Relaxed point defects in MgHgSeS (R3m)

Each is one defect in a periodic cell, named by the atoms that it adds and removes. Nearby atoms may have rearranged, and its site needn't be the most stable one. Unless it was free, the lattice is the bulk crystal's, which may come from another functional.

One interstitial Cd atom (CdHg12Mg12S12Se12, charge +2), relaxed in r2SCAN+rVV10:
49
Lattice="-8.3446 2.4089 -6.807 -2.0862 -8.4311 -6.807 -10.4308 1.2044 6.807" pbc="T T T"
Hg -10.392 -3.897 -10.559
Se -8.263 -4.765 -9.388
Se -12.563 -4.727 -9.4
Mg -20.79 -4.792 -6.812
Mg -16.686 -4.824 -6.816
Mg -12.54 -4.812 -6.818
Mg -8.363 -4.844 -6.826
Mg -4.201 -4.837 -6.784
Mg -6.265 -1.251 -6.753
Mg -14.609 -1.227 -6.781
Mg -10.426 -1.296 -6.732
S -10.456 -6.048 -6.275
S -14.612 -6.051 -6.235
S -6.285 -6.028 -6.2
S -8.337 -2.46 -6.177
S -16.696 -2.427 -6.213
S -12.535 -2.431 -6.188
S -10.412 1.198 -6.144
Hg -10.169 -5.869 -3.81
Hg -6.361 -6.042 -3.685
Hg -14.705 -5.888 -3.736
Hg -4.251 -2.612 -3.667
Hg -12.506 -2.484 -3.675
Hg -8.348 -2.476 -3.656
Hg -16.588 -2.349 -3.71
Hg -14.592 1.191 -3.673
Hg -6.43 1.388 -3.749
Hg -10.441 1.188 -3.122
Se -8.388 -7.279 -2.576
Se -2.015 -3.771 -2.582
Se -10.446 -3.627 -2.558
Se -12.593 -0.094 -2.57
Se -8.261 -0.071 -2.596
Se -4.314 -0.01 -2.595
Se -6.306 -3.68 -2.538
Se -14.61 -3.609 -2.544
Se -16.645 -0.03 -2.518
Cd -2.075 -1.224 -1.932
Mg -10.421 -3.619 0.015
Mg -12.544 -0.034 0.003
Mg -8.332 -0.039 -0.02
Mg -4.232 0.01 0.064
S -12.518 -4.81 0.582
S -14.604 -1.237 0.636
S -10.435 -1.207 0.591
S -6.274 -1.238 0.62
S -16.67 2.38 0.58
Hg -10.205 -1.216 3.087
Se -10.347 1.305 4.164

One interstitial Cd atom (CdHg12Mg12S12Se12), relaxed in r2SCAN+rVV10:
49
Lattice="-8.3446 2.4089 -6.807 -2.0862 -8.4311 -6.807 -10.4308 1.2044 6.807" pbc="T T T"
Mg -10.363 -5.982 -13.499
Hg -10.458 -3.536 -10.48
Se -8.468 -4.901 -9.38
Se -12.527 -4.747 -9.394
Mg -16.648 -4.79 -6.872
Mg -8.293 -4.79 -6.819
Mg -4.157 -4.806 -6.779
Mg -12.452 -4.719 -6.842
Mg -6.242 -1.2 -6.786
Mg -14.558 -1.18 -6.74
Mg -10.397 -1.148 -6.708
S -10.39 -6.003 -6.272
S -14.533 -5.869 -6.288
S -6.233 -6.004 -6.176
S -16.668 -2.401 -6.226
S -8.319 -2.397 -6.182
S -12.477 -2.349 -6.135
S -10.357 1.247 -6.08
Hg -10.462 -6.051 -3.769
Hg -16.933 -2.544 -3.754
Hg -6.347 -6.168 -3.65
Hg -8.53 -2.412 -3.658
Hg -6.205 1.126 -3.687
Hg -14.498 -5.718 -3.647
Hg -4.583 -2.655 -3.582
Hg -12.566 -2.333 -3.594
Hg -14.57 1.119 -3.596
Hg -10.383 1.238 -3.492
Se -8.454 -7.292 -2.615
Se -10.544 -3.688 -2.618
Se -8.292 -0.043 -2.597
Se -6.54 -3.767 -2.48
Se -14.723 -3.452 -2.537
Se -16.628 -0.173 -2.547
Se -12.485 0.021 -2.46
Se -2.171 -3.639 -2.442
Se -4.232 -0.058 -2.44
Mg -10.383 -3.603 -0.069
Mg -8.218 0.003 -0.045
Mg -4.103 0.003 0.101
Mg -12.405 0.055 0.123
S -10.252 -1.23 0.495
S -12.475 -4.76 0.614
S -16.618 2.415 0.604
S -14.616 -1.211 0.659
S -6.181 -1.202 0.671
Cd -12.584 -0.03 3.022
Hg -10.132 -1.259 3.139
Se -10.354 1.255 4.377

One interstitial Cd atom (CdHg12Mg12S12Se12, charge +1, atomic moments summing to 0.6 μB), relaxed in r2SCAN+rVV10:
49
Lattice="-8.3446 2.4089 -6.807 -2.0862 -8.4311 -6.807 -10.4308 1.2044 6.807" pbc="T T T"
Mg -10.41 -6.011 -13.58
Hg -10.483 -3.618 -10.523
Se -8.474 -4.899 -9.375
Se -12.549 -4.753 -9.37
Mg -16.656 -4.814 -6.829
Mg -12.494 -4.772 -6.809
Mg -8.311 -4.801 -6.811
Mg -10.397 -1.174 -6.753
Mg -4.153 -4.774 -6.741
Mg -14.572 -1.188 -6.737
Mg -6.213 -1.211 -6.746
S -10.408 -6.013 -6.261
S -14.565 -5.963 -6.163
S -6.234 -5.997 -6.189
S -16.682 -2.407 -6.225
S -12.487 -2.378 -6.178
S -8.312 -2.404 -6.194
S -10.39 1.228 -6.144
Hg -10.349 -5.984 -3.761
Hg -16.949 -2.559 -3.763
Hg -6.344 -6.166 -3.676
Hg -8.521 -2.414 -3.681
Hg -6.292 1.153 -3.723
Hg -14.501 -5.618 -3.559
Hg -12.528 -2.327 -3.649
Hg -14.545 1.148 -3.65
Hg -10.317 1.274 -3.567
Hg -4.566 -2.637 -3.477
Se -8.429 -7.305 -2.581
Se -10.541 -3.658 -2.583
Se -8.309 -0.063 -2.57
Se -12.442 0.044 -2.55
Se -6.548 -3.776 -2.48
Se -2.094 -3.661 -2.516
Se -14.703 -3.348 -2.501
Se -16.524 -0.215 -2.507
Se -4.219 0.02 -2.513
Mg -10.409 -3.594 -0.025
Mg -12.454 0.033 -0.01
Mg -8.29 -0.006 -0.009
Mg -4.128 0.014 0.057
S -12.495 -4.795 0.584
S -10.355 -1.207 0.633
S -6.214 -1.197 0.629
S -16.657 2.414 0.579
S -14.554 -1.174 0.748
Cd -12.546 -0.01 3.114
Hg -10.041 -1.315 3.234
Se -10.351 1.251 4.267
